Relaxed structures from a DFT study of SiHCH2CHCH2 adsorbed on Ni/Si-terminated NiSi(111)

They can include metastable forms and reference structures, such as a clean host or a free molecule. Learned potentials proposed many of the starting structures, and made any amorphous part.

A slab (C3H6Ni42Si49), relaxed in rev-vdW-DF2 with the first 51 atoms held:
100
Lattice="12.2077 0 0 -3.6401 9.4845 0 0 0 25" pbc="T T F"
Si 10.925 0.632 6
Si 5.643 3.794 6
Si 0.36 6.955 6
Ni 10.224 2.833 6.214
Ni 4.942 5.995 6.214
Ni -0.341 9.156 6.214
Si 5.426 0.475 6.349
Si 0.144 3.637 6.349
Si 7.069 6.798 6.349
Si 1.746 1.488 6.425
Si 8.671 4.65 6.425
Si 3.389 7.811 6.425
Ni 3.874 2.291 6.56
Ni -1.409 5.453 6.56
Ni 5.516 8.614 6.56
Si 8.455 1.331 6.774
Si 3.172 4.492 6.774
Si -2.11 7.654 6.774
Ni 6.365 2.25 7.511
Ni 1.083 5.412 7.511
Ni 8.008 8.573 7.511
Ni -0.119 1.743 7.78
Ni 6.806 4.905 7.78
Ni 1.523 8.066 7.78
Si 9.998 2.662 8.517
Si 4.716 5.824 8.517
Si -0.567 8.985 8.517
Ni 2.372 1.702 8.731
Ni 9.297 4.863 8.731
Ni 4.015 8.025 8.731
Si 6.102 0.357 8.942
Si 4.499 2.505 8.866
Si 0.82 3.518 8.942
Si -0.783 5.667 8.866
Si 7.745 6.68 8.942
Si 6.142 8.828 8.866
Ni 8.229 1.16 9.077
Ni 2.947 4.321 9.077
Ni -2.336 7.483 9.077
Si 0.603 0.2 9.291
Si 7.528 3.361 9.291
Si 2.246 6.522 9.291
Ni 10.721 1.119 10.028
Ni 5.438 4.28 10.028
Ni 0.156 7.441 10.028
Ni 4.236 0.612 10.296
Ni -1.046 3.773 10.296
Ni 5.879 6.934 10.296
Si 2.147 1.531 11.033
Si 9.072 4.692 11.033
Si 3.789 7.854 11.033
Ni 6.731 0.576 11.241
Ni 1.434 3.735 11.243
Ni 8.378 6.873 11.194
Si 8.863 1.374 11.449
Si 3.582 4.467 11.424
Si -1.705 7.656 11.426
Si -0.128 5.535 11.486
Si 6.829 8.696 11.454
Ni 0.39 0.005 11.576
Si 5.225 2.368 11.557
Ni 7.353 3.201 11.617
Ni 2.023 6.325 11.583
Si -0.281 2.224 11.741
Si 6.588 5.393 11.746
Si 1.311 8.539 11.763
Ni 4.46 6.276 12.53
Ni 9.803 3.138 12.619
Ni -0.792 9.448 12.551
Ni 4.949 8.903 12.786
Ni 3.337 2.571 12.889
Ni -2.041 5.719 12.912
Si 8.149 6.69 13.537
Si 6.55 0.146 13.571
Si 1.283 3.384 13.639
Ni 0.452 5.648 13.689
Ni 7.35 8.845 13.718
Ni -0.46 1.793 13.892
Ni 5.931 2.436 13.876
Ni 6.327 5.105 13.902
Si 2.58 6.339 13.946
Si 9.517 1.197 14.022
Si 8.353 4.194 14.049
Si -1.051 7.525 14.023
Ni 1.141 8.153 13.953
Si -2.7 9.459 13.952
Si 4.222 4.351 14.053
Si 4.239 0.896 14.25
Si 5.764 7.281 14.243
Si -1.021 4.037 14.315
Si 7.629 1.67 15.407
C 8.89 4.132 15.934
C 10.414 3.964 16.069
H 7.354 0.411 16.2
H 8.615 5.145 16.275
H 10.679 2.994 16.518
C 8.034 3.077 16.649
H -1.35 4.752 16.7
H 7.084 3.511 16.999
H 8.553 2.644 17.521

A slab (C3H6Ni42Si49), relaxed in rev-vdW-DF2 with the first 51 atoms held:
100
Lattice="12.2077 0 0 -3.6401 9.4845 0 0 0 25" pbc="T T F"
Si 10.925 0.632 6
Si 5.643 3.794 6
Si 0.36 6.955 6
Ni 10.224 2.833 6.214
Ni 4.942 5.995 6.214
Ni -0.341 9.156 6.214
Si 5.426 0.475 6.349
Si 0.144 3.637 6.349
Si 7.069 6.798 6.349
Si 1.746 1.488 6.425
Si 8.671 4.65 6.425
Si 3.389 7.811 6.425
Ni 3.874 2.291 6.56
Ni -1.409 5.453 6.56
Ni 5.516 8.614 6.56
Si 8.455 1.331 6.774
Si 3.172 4.492 6.774
Si -2.11 7.654 6.774
Ni 6.365 2.25 7.511
Ni 1.083 5.412 7.511
Ni 8.008 8.573 7.511
Ni -0.119 1.743 7.78
Ni 6.806 4.905 7.78
Ni 1.523 8.066 7.78
Si 9.998 2.662 8.517
Si 4.716 5.824 8.517
Si -0.567 8.985 8.517
Ni 2.372 1.702 8.731
Ni 9.297 4.863 8.731
Ni 4.015 8.025 8.731
Si 6.102 0.357 8.942
Si 4.499 2.505 8.866
Si 0.82 3.518 8.942
Si -0.783 5.667 8.866
Si 7.745 6.68 8.942
Si 6.142 8.828 8.866
Ni 8.229 1.16 9.077
Ni 2.947 4.321 9.077
Ni -2.336 7.483 9.077
Si 0.603 0.2 9.291
Si 7.528 3.361 9.291
Si 2.246 6.522 9.291
Ni 10.721 1.119 10.028
Ni 5.438 4.28 10.028
Ni 0.156 7.441 10.028
Ni 4.236 0.612 10.296
Ni -1.046 3.773 10.296
Ni 5.879 6.934 10.296
Si 2.147 1.531 11.033
Si 9.072 4.692 11.033
Si 3.789 7.854 11.033
Ni 6.736 0.573 11.187
Ni 8.377 6.889 11.214
Ni 1.438 3.718 11.257
Si 8.868 1.342 11.409
Si 3.568 4.501 11.425
Si -0.114 5.537 11.448
Si -1.703 7.681 11.436
Si 5.173 2.378 11.478
Si 6.831 8.69 11.469
Ni 0.403 0.016 11.593
Ni 7.307 3.168 11.578
Ni 2.03 6.37 11.627
Si 1.333 8.576 11.746
Si -0.345 2.23 11.775
Si 6.633 5.395 11.788
Ni 9.739 3.138 12.538
Ni 4.514 6.278 12.535
Ni -0.83 9.422 12.675
Ni 4.937 8.923 12.819
Ni 3.278 2.581 12.871
Ni -1.968 5.787 12.857
Si 6.573 0.311 13.55
Si 1.229 3.339 13.648
Si 8.229 6.635 13.617
Ni 5.731 2.502 13.705
Ni 0.479 5.583 13.657
Ni 7.393 8.873 13.677
Ni -0.624 1.92 13.945
Si 7.859 3.22 13.948
Ni 1.358 8.003 13.904
Si 0.924 0.296 14.047
Si 9.438 1.217 14.037
Si 4.271 4.343 14.026
Ni 6.444 5.026 13.974
Si 2.622 6.135 13.979
Si -0.894 7.448 14.081
Si -1.127 4.106 14.231
Si 5.886 7.242 14.197
Si 4.206 0.903 14.289
C -2.252 9.276 15.838
C -1.532 7.915 15.879
Si 1.078 8.87 15.987
H 2.034 0.59 16.248
H -2.245 7.123 16.163
H -3.18 9.275 16.431
C -0.34 7.951 16.849
H 2.207 9.261 16.892
H 0.025 6.934 17.076
H -0.622 8.427 17.805

A slab (C3H6Ni42Si49), relaxed in rev-vdW-DF2 with the first 51 atoms held:
100
Lattice="12.2077 0 0 -3.6401 9.4845 0 0 0 25" pbc="T T F"
Si 10.925 0.632 6
Si 5.643 3.794 6
Si 0.36 6.955 6
Ni 10.224 2.833 6.214
Ni 4.942 5.995 6.214
Ni -0.341 9.156 6.214
Si 5.426 0.475 6.349
Si 0.144 3.637 6.349
Si 7.069 6.798 6.349
Si 1.746 1.488 6.425
Si 8.671 4.65 6.425
Si 3.389 7.811 6.425
Ni 3.874 2.291 6.56
Ni -1.409 5.453 6.56
Ni 5.516 8.614 6.56
Si 8.455 1.331 6.774
Si 3.172 4.492 6.774
Si -2.11 7.654 6.774
Ni 6.365 2.25 7.511
Ni 1.083 5.412 7.511
Ni 8.008 8.573 7.511
Ni -0.119 1.743 7.78
Ni 6.806 4.905 7.78
Ni 1.523 8.066 7.78
Si 9.998 2.662 8.517
Si 4.716 5.824 8.517
Si -0.567 8.985 8.517
Ni 2.372 1.702 8.731
Ni 9.297 4.863 8.731
Ni 4.015 8.025 8.731
Si 6.102 0.357 8.942
Si 4.499 2.505 8.866
Si 0.82 3.518 8.942
Si -0.783 5.667 8.866
Si 7.745 6.68 8.942
Si 6.142 8.828 8.866
Ni 8.229 1.16 9.077
Ni 2.947 4.321 9.077
Ni -2.336 7.483 9.077
Si 0.603 0.2 9.291
Si 7.528 3.361 9.291
Si 2.246 6.522 9.291
Ni 10.721 1.119 10.028
Ni 5.438 4.28 10.028
Ni 0.156 7.441 10.028
Ni 4.236 0.612 10.296
Ni -1.046 3.773 10.296
Ni 5.879 6.934 10.296
Si 2.147 1.531 11.033
Si 9.072 4.692 11.033
Si 3.789 7.854 11.033
Ni 1.454 3.739 11.213
Ni 8.349 6.883 11.279
Ni 6.717 0.57 11.357
Si 5.182 2.384 11.438
Si 3.577 4.534 11.39
Si -1.706 7.634 11.417
Si 6.843 8.706 11.419
Si 8.874 1.342 11.457
Ni 7.331 3.148 11.538
Si -0.09 5.525 11.537
Ni 0.405 0.008 11.584
Ni 2.045 6.345 11.592
Si -0.273 2.242 11.777
Si 6.605 5.365 11.772
Si 1.294 8.533 11.762
Ni -0.81 9.442 12.513
Ni 9.801 3.14 12.612
Ni 4.423 6.291 12.645
Ni 3.301 2.565 12.79
Ni 4.962 8.876 12.765
Ni -1.987 5.758 12.888
Ni 5.818 2.504 13.623
Si 1.367 3.554 13.628
Ni 7.406 8.802 13.63
Si 8.148 6.561 13.68
Si 6.525 0.176 13.765
Si 7.895 3.481 13.814
Ni 0.544 5.753 13.777
Si 4.239 4.275 13.889
Ni 1.03 8.241 13.927
Si 0.958 0.019 13.955
Si 9.678 1.189 13.983
Ni -0.377 1.893 13.972
Ni 6.338 5.065 13.957
Si -1.106 7.558 14.058
Si 4.181 0.941 14.182
Si 2.677 6.727 14.17
Si -0.982 4.098 14.271
Si 5.774 7.309 14.292
Si 7.968 0.775 15.539
C 3.507 6.797 15.938
C 4.928 7.389 16.036
H 3.495 5.757 16.306
H 7.519 1.844 16.493
H 2.803 7.369 16.567
C 4.955 8.808 16.623
H 5.541 6.738 16.686
H 5.987 9.078 16.907
H 4.358 8.835 17.553

A slab (C3H6Ni42Si49), relaxed in rev-vdW-DF2 with the first 51 atoms held:
100
Lattice="12.2077 0 0 -3.6401 9.4845 0 0 0 25" pbc="T T F"
Si 10.925 0.632 6
Si 5.643 3.794 6
Si 0.36 6.955 6
Ni 10.224 2.833 6.214
Ni 4.942 5.995 6.214
Ni -0.341 9.156 6.214
Si 5.426 0.475 6.349
Si 0.144 3.637 6.349
Si 7.069 6.798 6.349
Si 1.746 1.488 6.425
Si 8.671 4.65 6.425
Si 3.389 7.811 6.425
Ni 3.874 2.291 6.56
Ni -1.409 5.453 6.56
Ni 5.516 8.614 6.56
Si 8.455 1.331 6.774
Si 3.172 4.492 6.774
Si -2.11 7.654 6.774
Ni 6.365 2.25 7.511
Ni 1.083 5.412 7.511
Ni 8.008 8.573 7.511
Ni -0.119 1.743 7.78
Ni 6.806 4.905 7.78
Ni 1.523 8.066 7.78
Si 9.998 2.662 8.517
Si 4.716 5.824 8.517
Si -0.567 8.985 8.517
Ni 2.372 1.702 8.731
Ni 9.297 4.863 8.731
Ni 4.015 8.025 8.731
Si 6.102 0.357 8.942
Si 4.499 2.505 8.866
Si 0.82 3.518 8.942
Si -0.783 5.667 8.866
Si 7.745 6.68 8.942
Si 6.142 8.828 8.866
Ni 8.229 1.16 9.077
Ni 2.947 4.321 9.077
Ni -2.336 7.483 9.077
Si 0.603 0.2 9.291
Si 7.528 3.361 9.291
Si 2.246 6.522 9.291
Ni 10.721 1.119 10.028
Ni 5.438 4.28 10.028
Ni 0.156 7.441 10.028
Ni 4.236 0.612 10.296
Ni -1.046 3.773 10.296
Ni 5.879 6.934 10.296
Si 2.147 1.531 11.033
Si 9.072 4.692 11.033
Si 3.789 7.854 11.033
Ni 6.747 0.557 11.202
Ni 1.418 3.726 11.31
Ni 8.331 6.887 11.262
Si 8.887 1.349 11.444
Si 3.585 4.48 11.43
Si -0.086 5.55 11.381
Si -1.728 7.66 11.444
Si 5.175 2.354 11.49
Si 6.839 8.702 11.467
Ni 0.403 0 11.597
Ni 7.32 3.135 11.58
Ni 2.068 6.326 11.566
Si 6.629 5.344 11.733
Si -0.351 2.219 11.8
Si 1.346 8.556 11.76
Ni 4.539 6.281 12.542
Ni 9.742 3.159 12.631
Ni -0.802 9.442 12.582
Ni -1.957 5.723 12.744
Ni 4.944 8.94 12.83
Ni 3.272 2.577 12.856
Si 6.577 0.275 13.603
Ni 0.557 5.603 13.56
Ni 5.677 2.468 13.729
Si 1.225 3.374 13.691
Ni 7.372 9.046 13.658
Si 0.934 0.366 13.946
Ni 6.361 4.899 13.903
Si 2.654 6.32 13.939
Si 6.256 7.154 13.893
Si -0.877 7.382 13.912
Ni 1.255 8.13 13.93
Ni -0.611 2.015 14.01
Si 7.793 3.11 13.967
Si 4.175 4.356 14.04
Si 9.45 1.24 14.081
Si 8.502 5.648 14.185
Si 4.215 0.838 14.256
Si -1.139 4.27 14.362
Si -2.049 8.311 15.681
C 9.063 5.649 16.037
C -1.831 4.816 16.1
H 8.267 5.082 16.552
H -1.014 5.39 16.571
H -1.148 9.077 16.606
H 10.226 3.914 16.715
C 9.11 7.057 16.664
H 8.082 7.441 16.771
H -2.666 7.012 17.682

A slab (C3H6Ni42Si49), relaxed in rev-vdW-DF2 with the first 51 atoms held:
100
Lattice="12.2077 0 0 -3.6401 9.4845 0 0 0 25" pbc="T T F"
Si 10.925 0.632 6
Si 5.643 3.794 6
Si 0.36 6.955 6
Ni 10.224 2.833 6.214
Ni 4.942 5.995 6.214
Ni -0.341 9.156 6.214
Si 5.426 0.475 6.349
Si 0.144 3.637 6.349
Si 7.069 6.798 6.349
Si 1.746 1.488 6.425
Si 8.671 4.65 6.425
Si 3.389 7.811 6.425
Ni 3.874 2.291 6.56
Ni -1.409 5.453 6.56
Ni 5.516 8.614 6.56
Si 8.455 1.331 6.774
Si 3.172 4.492 6.774
Si -2.11 7.654 6.774
Ni 6.365 2.25 7.511
Ni 1.083 5.412 7.511
Ni 8.008 8.573 7.511
Ni -0.119 1.743 7.78
Ni 6.806 4.905 7.78
Ni 1.523 8.066 7.78
Si 9.998 2.662 8.517
Si 4.716 5.824 8.517
Si -0.567 8.985 8.517
Ni 2.372 1.702 8.731
Ni 9.297 4.863 8.731
Ni 4.015 8.025 8.731
Si 6.102 0.357 8.942
Si 4.499 2.505 8.866
Si 0.82 3.518 8.942
Si -0.783 5.667 8.866
Si 7.745 6.68 8.942
Si 6.142 8.828 8.866
Ni 8.229 1.16 9.077
Ni 2.947 4.321 9.077
Ni -2.336 7.483 9.077
Si 0.603 0.2 9.291
Si 7.528 3.361 9.291
Si 2.246 6.522 9.291
Ni 10.721 1.119 10.028
Ni 5.438 4.28 10.028
Ni 0.156 7.441 10.028
Ni 4.236 0.612 10.296
Ni -1.046 3.773 10.296
Ni 5.879 6.934 10.296
Si 2.147 1.531 11.033
Si 9.072 4.692 11.033
Si 3.789 7.854 11.033
Ni 6.742 0.563 11.192
Ni 1.433 3.699 11.256
Ni 8.358 6.9 11.271
Si 8.87 1.342 11.389
Si 3.578 4.494 11.435
Si -1.701 7.657 11.43
Si 6.81 8.716 11.438
Si 5.17 2.362 11.49
Si -0.095 5.528 11.451
Ni 0.419 0.01 11.589
Ni 7.305 3.163 11.569
Ni 2.043 6.321 11.58
Si 1.362 8.55 11.749
Si -0.36 2.215 11.801
Si 6.59 5.379 11.791
Ni 9.741 3.145 12.538
Ni 4.503 6.308 12.549
Ni -0.79 9.417 12.595
Ni -1.955 5.754 12.841
Ni 3.271 2.571 12.882
Ni 4.979 8.959 12.87
Si 6.591 0.297 13.577
Si 1.219 3.342 13.645
Si 8.228 6.49 13.622
Ni 7.582 8.744 13.614
Ni 5.716 2.545 13.716
Ni 0.477 5.619 13.685
Si 7.816 3.357 13.943
Ni 1.24 8.145 13.92
Si 1.07 0.465 13.968
Si 9.267 1.368 14.008
Ni -0.72 1.891 14.035
Si 4.201 4.396 14.032
Ni 6.378 5.083 14.011
Si 2.594 6.296 13.959
Si -0.933 7.445 14.064
Si 4.279 0.863 14.232
Si 5.897 7.306 14.237
Si -1.123 4.112 14.252
Si 11.012 0.201 15.644
C -1.699 7.955 15.758
C -2.092 9.438 15.798
H -2.583 7.322 15.939
H 2.432 0.56 16.072
H -0.958 7.715 16.542
H 6.135 9.454 16.477
C 0.369 0.25 16.735
H 0.449 1.251 17.19
H -3.345 8.999 17.555
